Relaxed crystal structures

AgInAsO5 (I4/mmm), relaxed in r2SCAN+rVV10:
{"group": "I4/mmm", "cell": {"a": 5.14, "c": 15.001}, "sites": [["Ag", "4d", 0, 0.5, 0.25], ["In", "4c", 0, 0.5, 0], ["As", "4e", 0, 0, 0.1225], ["O", "4e", 0, 0, 0.2367], ["O", "16m", 0.2358, 0.2358, 0.0898]]}

AgInAsO5 (Pnma), relaxed in r2SCAN+rVV10:
{"group": "Pnma", "cell": {"a": 7.938, "b": 6.936, "c": 7.851}, "sites": [["Ag", "4b", 0.5, 0, 0], ["In", "4c", 0.1693, 0.25, 0.2119], ["As", "4c", 0.8948, 0.25, 0.8739], ["O", "4c", 0.7386, 0.25, 0.0174], ["O", "4c", 0.0878, 0.25, 0.9587], ["O", "8d", 0.8685, 0.0552, 0.7452], ["O", "4c", 0.4262, 0.25, 0.1413]]}

AgInAsO5 (C2/c), relaxed in r2SCAN+rVV10:
{"group": "C2/c", "cell": {"a": 7.982, "b": 8.891, "c": 7.288, "beta": 121.31}, "sites": [["Ag", "4a", 0, 0, 0], ["In", "4c", 0.25, 0.25, 0], ["As", "4e", 0, 0.4014, 0.25], ["O", "4e", 0, 0.8677, 0.25], ["O", "8f", 0.0286, 0.2914, 0.0821], ["O", "8f", 0.1933, 0.4772, 0.8694]]}

AgInAsO5 (P21/m), relaxed in r2SCAN+rVV10:
{"group": "P2_1/m", "cell": {"a": 5.751, "b": 6.852, "c": 10.153, "beta": 94.8}, "sites": [["Ag", "2a", 0, 0, 0], ["Ag", "2e", 0.4846, 0.25, 0.0077], ["In", "4f", 0.2812, 0.5026, 0.6896], ["As", "2e", 0.2332, 0.25, 0.4042], ["As", "2e", 0.7839, 0.25, 0.7477], ["O", "2e", 0.042, 0.25, 0.677], ["O", "2e", 0.4799, 0.25, 0.3169], ["O", "2e", 0.514, 0.25, 0.6652], ["O", "2e", 0.9649, 0.25, 0.313], ["O", "4f", 0.2207, 0.5381, 0.1696], ["O", "4f", 0.2432, 0.033, 0.4798], ["O", "4f", 0.3129, 0.5021, 0.9006]]}

InAsO4 (P2/c), no spin, relaxed in r2SCAN+rVV10:
{"group": "P2/c", "cell": {"a": 4.695, "b": 5.525, "c": 4.947, "beta": 94.72}, "sites": [["In", "2f", 0.5, 0.6828, 0.25], ["As", "2e", 0, 0.1547, 0.25], ["O", "4g", 0.2089, 0.0942, 0.9495], ["O", "4g", 0.2454, 0.3692, 0.3887]]}

AgInAsO5 (P-1), relaxed in r2SCAN+rVV10:
{"group": "P-1", "cell": {"a": 7.819, "b": 9.423, "c": 6.363, "alpha": 86.82, "beta": 103.05, "gamma": 108.11}, "sites": [["Ag", "2i", 0.3505, 0.7072, 0.4684], ["Ag", "2i", 0.2728, 0.6915, 0.9507], ["In", "2i", 0.0962, 0.374, 0.6283], ["In", "2i", 0.1439, 0.9415, 0.1862], ["As", "2i", 0.2909, 0.0765, 0.7156], ["As", "2i", 0.2644, 0.3174, 0.1732], ["O", "2i", 0.0891, 0.1491, 0.1198], ["O", "2i", 0.1419, 0.7168, 0.2236], ["O", "2i", 0.2611, 0.4204, 0.9496], ["O", "2i", 0.2997, 0.9782, 0.9438], ["O", "2i", 0.1009, 0.1394, 0.6635], ["O", "2i", 0.1464, 0.615, 0.6195], ["O", "2i", 0.2434, 0.4104, 0.3782], ["O", "2i", 0.2938, 0.975, 0.509], ["O", "2i", 0.4649, 0.2747, 0.2407], ["O", "2i", 0.4782, 0.2312, 0.7436]]}

AgInAsO5 (Pnma), no spin, relaxed in r2SCAN+rVV10:
{"group": "Pnma", "cell": {"a": 7.928, "b": 6.943, "c": 7.865}, "sites": [["Ag", "4a", 0, 0, 0], ["In", "4c", 0.1691, 0.25, 0.2877], ["As", "4c", 0.3938, 0.25, 0.8746], ["O", "4c", 0.0867, 0.25, 0.5403], ["O", "4c", 0.2368, 0.25, 0.0176], ["O", "4c", 0.4258, 0.25, 0.3634], ["O", "8d", 0.1331, 0.5553, 0.2463]]}

AgInAsO5 (C2/c), relaxed in r2SCAN+rVV10:
{"group": "I2/a", "cell": {"a": 12.556, "b": 6.729, "c": 10.673, "beta": 107.95}, "sites": [["In", "8f", 0.203, 1.0138, 0.1962], ["Ag", "8f", 0.1135, 0.1416, 0.4473], ["As", "8f", 0.0768, 0.6639, 0.3817], ["O", "8f", 0.063, 0.8461, 0.4803], ["O", "8f", 0.9575, 0.5807, 0.2693], ["O", "8f", 0.1727, 0.715, 0.3016], ["O", "8f", 0.1282, 0.4714, 0.4851], ["O", "8f", 0.2809, 0.1789, 0.3633]]}

AgInAsO5 (P-1), relaxed in r2SCAN+rVV10:
{"group": "P-1", "cell": {"a": 5.672, "b": 6.864, "c": 21.073, "alpha": 84.74, "beta": 93.89, "gamma": 89.87}, "sites": [["Ag", "2i", 0.0558, 0.8266, 0.4319], ["Ag", "2i", 0.0557, 0.3403, 0.4328], ["Ag", "2i", 0.5429, 0.0883, 0.4396], ["Ag", "2i", 0.5561, 0.5817, 0.4314], ["In", "2i", 0.3263, 0.9186, 0.2836], ["In", "2i", 0.318, 0.4267, 0.2814], ["In", "2i", 0.7736, 0.9734, 0.0939], ["In", "2i", 0.7741, 0.4724, 0.0946], ["As", "2i", 0.8295, 0.1689, 0.3157], ["As", "2i", 0.8092, 0.686, 0.2326], ["As", "2i", 0.2866, 0.2084, 0.1456], ["As", "2i", 0.2611, 0.737, 0.0437], ["O", "2i", 0.7659, 0.7738, 0.4856], ["O", "2i", 0.7702, 0.3174, 0.4871], ["O", "2i", 0.3535, 0.8665, 0.3841], ["O", "2i", 0.3455, 0.3772, 0.3823], ["O", "2i", 0.8233, 0.9522, 0.3594], ["O", "2i", 0.8338, 0.3795, 0.3519], ["O", "2i", 0.081, 0.1712, 0.2768], ["O", "2i", 0.5624, 0.1764, 0.2747], ["O", "2i", 0.5665, 0.6725, 0.2779], ["O", "2i", 0.0731, 0.6762, 0.2784], ["O", "2i", 0.7969, 0.9081, 0.1935], ["O", "2i", 0.8015, 0.4841, 0.1943], ["O", "2i", 0.2958, 0.983, 0.183], ["O", "2i", 0.2951, 0.4159, 0.1816], ["O", "2i", 0.5293, 0.2213, 0.1004], ["O", "2i", 0.0214, 0.2209, 0.1003], ["O", "2i", 0.5262, 0.7243, 0.0888], ["O", "2i", 0.0186, 0.7245, 0.0887], ["O", "2i", 0.2513, 0.5365, 0.0046], ["O", "2i", 0.2513, 0.9605, 0.0051]]}

InAsO4 (Cmcm), no spin, relaxed in r2SCAN+rVV10:
{"group": "Cmcm", "cell": {"a": 5.585, "b": 8.08, "c": 6.834}, "sites": [["In", "4a", 0, 0, 0], ["As", "4c", 0, 0.3585, 0.25], ["O", "8f", 0, 0.2567, 0.0382], ["O", "8g", 0.2513, 0.4809, 0.25]]}

AgInAsO5 (C2/m), relaxed in r2SCAN+rVV10:
{"group": "C2/m", "cell": {"a": 9.629, "b": 6.771, "c": 8.046, "beta": 116.68}, "sites": [["In", "4e", 0.25, 0.25, 0], ["Ag", "4i", 0.1182, 0, 0.2903], ["As", "4i", 0.6004, 0, 0.2769], ["O", "4i", 0.8886, 0, 0.1043], ["O", "4i", 0.4021, 0, 0.1598], ["O", "8j", 0.6619, 0.2044, 0.207], ["O", "4i", 0.653, 0, 0.5037]]}

AgInAsO5 (P-1), relaxed in r2SCAN+rVV10:
{"group": "P-1", "cell": {"a": 5.555, "b": 5.653, "c": 7.507, "alpha": 102.48, "beta": 102.85, "gamma": 108.56}, "sites": [["Ag", "2i", 0.3468, 0.7165, 0.2741], ["In", "1a", 0, 0, 0], ["In", "1b", 0, 0, 0.5], ["As", "2i", 0.3182, 0.6784, 0.7689], ["O", "2i", 0.0367, 0.6385, 0.8353], ["O", "2i", 0.1102, 0.9301, 0.2564], ["O", "2i", 0.3126, 0.4005, 0.6226], ["O", "2i", 0.3225, 0.8863, 0.6322], ["O", "2i", 0.4166, 0.2194, 0.035]]}

AgInAsO5 (P21/c), relaxed in r2SCAN+rVV10:
{"group": "P2_1/n", "cell": {"a": 8.653, "b": 8.469, "c": 6.465, "beta": 90.2}, "sites": [["In", "4e", -0.0047, -0.0103, 0.2619], ["Ag", "4e", 0.3544, 0.1298, 0.5507], ["As", "4e", 0.2369, 0.2668, 0.0295], ["O", "4e", 0.3647, 0.5902, 0.4914], ["O", "4e", 0.625, 0.3961, -0.0104], ["O", "4e", 0.0974, 0.3996, 0.0906], ["O", "4e", 0.3702, 0.2663, 0.2184], ["O", "4e", 0.3163, 0.3076, 0.7944]]}

AgInAsO5 (P-1), relaxed in r2SCAN+rVV10:
{"group": "P-1", "cell": {"a": 5.625, "b": 6.641, "c": 6.619, "alpha": 79.15, "beta": 90.37, "gamma": 59.8}, "sites": [["Ag", "1a", 0, 0, 0], ["Ag", "1e", 0.5, 0.5, 0], ["In", "2i", 0.2713, 0.1314, 0.2931], ["As", "2i", -0.0118, 0.3416, 0.6712], ["O", "2i", 0.1436, 0.2195, 0.9583], ["O", "2i", 0.1658, 0.8564, 0.2897], ["O", "2i", 0.1155, 0.5588, 0.617], ["O", "2i", 0.6784, 0.5709, 0.7383], ["O", "2i", 0.6995, 0.9054, 0.3783]]}

AgInAsO5 (C2/m), relaxed in r2SCAN+rVV10:
{"group": "C2/m", "cell": {"a": 7.971, "b": 6.848, "c": 9.506, "beta": 119.88}, "sites": [["In", "4e", 0.25, 0.25, 0], ["Ag", "4h", 0, 0.2957, 0.5], ["As", "4i", 0.6797, 0, 0.2646], ["O", "4i", 0.9548, 0, 0.0516], ["O", "4i", 0.4398, 0, 0.1178], ["O", "8j", 0.7756, 0.202, 0.2293], ["O", "4i", 0.7219, 0, 0.4543]]}

AgInAsO5 (P21/c), relaxed in r2SCAN+rVV10:
{"group": "P2_1/c", "cell": {"a": 6.586, "b": 9.031, "c": 7.541, "beta": 112.26}, "sites": [["Ag", "4e", 0.2423, 0.5692, 0.2205], ["In", "4e", 0.7533, 0.7558, 0.0079], ["As", "4e", 0.263, 0.569, 0.7606], ["O", "4e", 0.1095, 0.4526, 0.8384], ["O", "4e", 0.7474, 0.842, 0.2582], ["O", "4e", 0.1083, 0.6972, 0.6032], ["O", "4e", 0.3861, 0.4595, 0.6455], ["O", "4e", 0.4327, 0.6607, 0.9517]]}

AgInAsO5 (P-1), relaxed in r2SCAN+rVV10:
{"group": "P-1", "cell": {"a": 7.713, "b": 8.7, "c": 6.583, "alpha": 90.22, "beta": 98.33, "gamma": 104.72}, "sites": [["In", "2i", 0.3279, 0.7092, 0.4705], ["In", "2i", 0.2949, 0.7008, 0.9612], ["Ag", "2i", 0.1191, 0.3789, 0.6595], ["Ag", "2i", 0.1328, 0.9577, 0.1799], ["As", "2i", 0.3019, 0.0602, 0.7209], ["As", "2i", 0.2939, 0.3446, 0.2099], ["O", "2i", 0.1081, 0.1924, 0.1747], ["O", "2i", 0.1383, 0.7146, 0.1995], ["O", "2i", 0.3005, 0.46, 1.0065], ["O", "2i", 0.3036, 0.9532, 0.9356], ["O", "2i", 0.1163, 0.1312, 0.6775], ["O", "2i", 0.1388, 0.623, 0.6736], ["O", "2i", 0.3066, 0.454, 0.4292], ["O", "2i", 0.313, 0.9513, 0.5158], ["O", "2i", 0.4828, 0.2705, 0.2406], ["O", "2i", 0.4877, 0.2212, 0.7572]]}

AgInAsO5 (P-1), relaxed in r2SCAN:
{"group": "P-1", "cell": {"a": 7.815, "b": 8.944, "c": 6.421, "alpha": 88.13, "beta": 101.5, "gamma": 104.86}, "sites": [["Ag", "2i", 0.3484, 0.713, 0.4656], ["In", "2i", 0.2912, 0.7038, 0.947], ["In", "2i", 0.0942, 0.3747, 0.6392], ["Ag", "2i", 0.1383, 0.9506, 0.177], ["As", "2i", 0.3038, 0.0727, 0.7144], ["As", "2i", 0.2822, 0.3353, 0.1938], ["O", "2i", 0.1078, 0.1779, 0.1471], ["O", "2i", 0.1379, 0.7114, 0.196], ["O", "2i", 0.2588, 0.4532, 0.9788], ["O", "2i", 0.2951, 0.9462, 0.9173], ["O", "2i", 0.1208, 0.1471, 0.6805], ["O", "2i", 0.127, 0.6199, 0.6417], ["O", "2i", 0.2835, 0.4233, 0.4218], ["O", "2i", 0.3162, 0.9847, 0.4983], ["O", "2i", 0.4842, 0.2892, 0.22], ["O", "2i", 0.4867, 0.2286, 0.7803]]}

AgInAsO5 (P-1), relaxed in r2SCAN:
{"group": "P-1", "cell": {"a": 7.916, "b": 8.952, "c": 6.437, "alpha": 93.03, "beta": 100.08, "gamma": 107.83}, "sites": [["In", "2i", 0.3262, 0.6978, 0.4552], ["Ag", "2i", 0.3237, 0.6942, 0.9522], ["Ag", "2i", 0.1033, 0.3754, 0.6422], ["In", "2i", 0.1237, 0.9226, 0.1632], ["As", "2i", 0.2868, 0.0616, 0.711], ["As", "2i", 0.2886, 0.3252, 0.1945], ["O", "2i", 0.1027, 0.1539, 0.1426], ["O", "2i", 0.1309, 0.6935, 0.1814], ["O", "2i", 0.3013, 0.4203, 0.9833], ["O", "2i", 0.2932, 0.9667, 0.9285], ["O", "2i", 0.1051, 0.1272, 0.6698], ["O", "2i", 0.1369, 0.6206, 0.6586], ["O", "2i", 0.2867, 0.4413, 0.4111], ["O", "2i", 0.2837, 0.9442, 0.4922], ["O", "2i", 0.4673, 0.2552, 0.2645], ["O", "2i", 0.4799, 0.2185, 0.741]]}

AgInAsO5 (P212121), relaxed in r2SCAN+rVV10:
{"group": "P2_12_12_1", "cell": {"a": 7.406, "b": 6.81, "c": 8.489}, "sites": [["In", "4a", 0.5038, -0.0013, 0.2554], ["Ag", "4a", 0.1203, 0.239, 0.4508], ["As", "4a", 0.8786, 0.2686, 0.088], ["O", "4a", 0.3963, 0.2544, 0.3769], ["O", "4a", 0.6823, 0.2468, 0.194], ["O", "4a", 0.0479, 0.341, 0.1992], ["O", "4a", 0.8931, 0.0566, 0.9851], ["O", "4a", 0.8352, 0.4477, 0.9494]]}

AgInAsO5 (P-1), relaxed in r2SCAN+rVV10:
{"group": "P-1", "cell": {"a": 6.666, "b": 6.964, "c": 9.423, "alpha": 88.69, "beta": 78.75, "gamma": 70.67}, "sites": [["Ag", "2i", 0.1889, 0.0432, 0.4044], ["Ag", "2i", 0.3074, 0.8496, 0.7167], ["In", "2i", 0.1788, 0.5637, 0.3586], ["In", "2i", 0.2695, 0.2358, 0.0528], ["As", "2i", 0.1832, 0.7698, 0.0676], ["As", "2i", 0.3365, 0.3402, 0.6878], ["O", "2i", 0.0447, 0.8036, 0.9325], ["O", "2i", 0.0533, 0.8506, 0.2399], ["O", "2i", 0.1319, 0.8134, 0.5222], ["O", "2i", 0.1614, 0.4021, 0.5714], ["O", "2i", 0.1921, 0.3676, 0.8567], ["O", "2i", 0.24, 0.2608, 0.2781], ["O", "2i", 0.3093, 0.5235, 0.0989], ["O", "2i", 0.3729, 0.891, 0.0178], ["O", "2i", 0.484, 0.089, 0.6525], ["O", "2i", 0.4855, 0.4945, 0.6582]]}

AgInAsO5 (P-1), relaxed in HSE06+D3:
{"group": "P-1", "cell": {"a": 5.522, "b": 5.63, "c": 7.507, "alpha": 102.6, "beta": 102.84, "gamma": 108.41}, "sites": [["Ag", "2i", 0.3455, 0.7175, 0.2741], ["In", "1a", 0, 0, 0], ["In", "1b", 0, 0, 0.5], ["As", "2i", 0.3176, 0.6783, 0.7676], ["O", "2i", 0.0356, 0.6388, 0.8325], ["O", "2i", 0.1075, 0.9271, 0.2554], ["O", "2i", 0.3136, 0.4, 0.6235], ["O", "2i", 0.3229, 0.8861, 0.6324], ["O", "2i", 0.417, 0.2186, 0.0374]]}

AgInAsO5 (P-1), relaxed in HSE06+D3:
{"group": "P-1", "cell": {"a": 6.638, "b": 6.93, "c": 9.439, "alpha": 88.19, "beta": 78.67, "gamma": 70.72}, "sites": [["Ag", "2i", 0.186, 0.0432, 0.4038], ["Ag", "2i", 0.3049, 0.8501, 0.7185], ["In", "2i", 0.1773, 0.5614, 0.358], ["In", "2i", 0.2699, 0.2351, 0.0528], ["As", "2i", 0.1842, 0.7683, 0.0672], ["As", "2i", 0.3401, 0.339, 0.687], ["O", "2i", 0.0434, 0.8039, 0.9343], ["O", "2i", 0.0568, 0.8462, 0.2385], ["O", "2i", 0.1288, 0.8147, 0.5201], ["O", "2i", 0.1645, 0.4, 0.5714], ["O", "2i", 0.1979, 0.3635, 0.8551], ["O", "2i", 0.2307, 0.2612, 0.2783], ["O", "2i", 0.3085, 0.5217, 0.0976], ["O", "2i", 0.373, 0.8904, 0.0172], ["O", "2i", 0.4901, 0.0895, 0.6522], ["O", "2i", 0.4886, 0.494, 0.6583]]}
